Relaxed structures: I4/mmm Sr2ZnN2(001) on Pnma Sb2Se3(100)

3 cells of Sr2ZnN2(001) on 1 of Sb2Se3(100), with [010] along [010]; the film is strained by +3.9% and +1.0% in the plane and −0.8% along its normal. The learned potential PET-MAD placed the film on the substrate, for up to three pairs of terminations. DFT then relaxed up to 6 Å on each side of the interface, with the rest of the substrate held and the rest of the film rigid, and the same atoms of each slab alone.

The interface (24 N, 16 Sb, 24 Se, 24 Sr and 12 Zn atoms), relaxed in r2SCAN+rVV10:
100
Lattice="3.9915 0 0 0 11.6356 0 0 0 64" pbc="T T F"
Se 0.994 2.22 7.758
Sb 2.986 0.526 8.631
Se 2.988 5.281 8.576
Sb 0.992 4.043 9.82
Se 0.998 10.084 9.755
Sb 2.988 7.879 10.737
Se 2.992 1.492 11.009
Se 0.994 6.416 11.84
Sb 0.993 11.212 12.083
Se 2.994 9.385 12.908
Se 0.998 3.567 13.863
Sb 2.994 5.378 14.642
Se 2.994 0.633 14.854
Se 0.998 7.304 15.744
Sb 0.998 1.996 16.024
Sb 2.994 9.64 16.743
Se 2.994 4.331 17.024
Se 0.998 11.002 17.913
Sb 0.998 6.258 18.126
Se 2.994 8.068 18.905
Se 0.998 2.251 19.859
Sb 2.994 0.44 20.639
Se 2.994 5.184 20.851
Se 0.998 10.149 21.74
Sb 0.998 3.822 22.021
Sb 2.994 7.814 22.74
Se 2.994 1.487 23.02
Se 0.998 6.451 23.91
Sb 0.998 11.196 24.122
Se 2.994 9.385 24.901
Se 0.951 3.6 25.817
Sb 2.917 5.479 26.515
Se 2.953 0.678 26.927
Se 0.952 7.345 27.603
Sb 0.954 2.143 28.019
Sb 2.946 9.896 28.747
Se 2.953 4.34 28.987
Sb 0.911 6.239 29.965
Se 0.97 11.074 30.119
Se 2.965 8.027 30.772
Sr 1.833 1.435 32.97
Sr 2.752 5.359 33.015
Sr 1.03 9.312 32.989
N 3.755 2.972 33.437
N 0.77 6.776 33.64
N 3.002 10.814 33.581
Zn 3.889 3.208 35.222
Zn 0.154 7.102 35.3
Zn 3.588 11.079 35.267
N 3.919 3.361 37.041
N 3.851 7.255 37.084
N 3.919 11.143 37.059
Sr 1.864 1.395 37.185
Sr 1.933 5.261 37.162
Sr 1.897 9.152 37.16
Sr 3.894 3.342 39.523
Sr 3.894 7.221 39.523
Sr 3.894 11.099 39.523
N 1.899 1.403 39.707
N 1.899 5.282 39.707
N 1.899 9.16 39.707
Zn 1.899 1.403 41.533
Zn 1.899 5.282 41.533
Zn 1.899 9.16 41.533
N 1.899 1.403 43.359
N 1.899 5.282 43.359
N 1.899 9.161 43.359
Sr 3.895 3.342 43.543
Sr 3.895 7.221 43.543
Sr 3.895 11.099 43.543
Sr 1.899 1.403 45.861
Sr 1.899 5.282 45.861
Sr 1.899 9.16 45.861
N 3.894 3.343 46.045
N 3.894 7.221 46.045
N 3.894 11.1 46.045
Zn 3.895 3.342 47.871
Zn 3.895 7.221 47.871
Zn 3.895 11.1 47.871
N 3.895 3.343 49.697
N 3.895 7.221 49.697
N 3.895 11.1 49.697
Sr 1.899 1.403 49.882
Sr 1.899 5.281 49.882
Sr 1.899 9.16 49.882
Sr 3.892 3.342 52.194
Sr 3.892 7.22 52.194
Sr 3.892 11.099 52.194
N 1.9 1.403 52.368
N 1.9 5.282 52.368
N 1.9 9.16 52.368
Zn 1.903 1.405 54.192
Zn 1.903 5.283 54.192
Zn 1.903 9.162 54.192
N 1.904 1.403 56.013
N 1.904 5.282 56.013
N 1.904 9.161 56.013
Sr 3.901 3.345 56.269
Sr 3.901 7.223 56.269
Sr 3.901 11.102 56.269

The strained slab of I4/mmm Sr2ZnN2(001) alone (24 N, 24 Sr and 12 Zn atoms), relaxed in r2SCAN+rVV10:
60
Lattice="3.9915 0 0 0 11.6356 0 0 0 38.4" pbc="T T F"
Sr 1.913 1.438 7.678
Sr 1.913 5.316 7.678
Sr 1.913 9.194 7.678
N 3.906 3.377 7.879
N 3.906 7.255 7.879
N 3.906 11.134 7.879
Zn 3.908 3.376 9.703
Zn 3.908 7.255 9.703
Zn 3.908 11.133 9.703
N 3.908 3.376 11.523
N 3.908 7.254 11.523
N 3.908 11.133 11.523
Sr 1.913 1.436 11.71
Sr 1.913 5.314 11.71
Sr 1.913 9.193 11.71
Sr 3.908 3.375 14.019
Sr 3.908 7.253 14.019
Sr 3.908 11.132 14.019
N 1.913 1.436 14.203
N 1.913 5.314 14.203
N 1.913 9.193 14.203
Zn 1.913 1.436 16.029
Zn 1.913 5.314 16.029
Zn 1.913 9.193 16.029
N 1.913 1.436 17.855
N 1.913 5.315 17.855
N 1.913 9.193 17.855
Sr 3.909 3.375 18.04
Sr 3.909 7.253 18.04
Sr 3.909 11.132 18.04
Sr 1.913 1.436 20.358
Sr 1.913 5.314 20.358
Sr 1.913 9.193 20.358
N 3.908 3.375 20.542
N 3.908 7.254 20.542
N 3.908 11.132 20.542
Zn 3.909 3.375 22.368
Zn 3.909 7.254 22.368
Zn 3.909 11.132 22.368
N 3.909 3.375 24.194
N 3.909 7.254 24.194
N 3.909 11.133 24.194
Sr 1.913 1.435 24.378
Sr 1.913 5.314 24.378
Sr 1.913 9.193 24.378
Sr 3.905 3.375 26.69
Sr 3.905 7.253 26.69
Sr 3.905 11.132 26.69
N 1.914 1.436 26.864
N 1.914 5.314 26.864
N 1.914 9.193 26.864
Zn 1.917 1.438 28.688
Zn 1.917 5.316 28.688
Zn 1.917 9.195 28.688
N 1.918 1.436 30.509
N 1.918 5.315 30.509
N 1.918 9.193 30.509
Sr 3.915 3.377 30.765
Sr 3.915 7.256 30.765
Sr 3.915 11.134 30.765
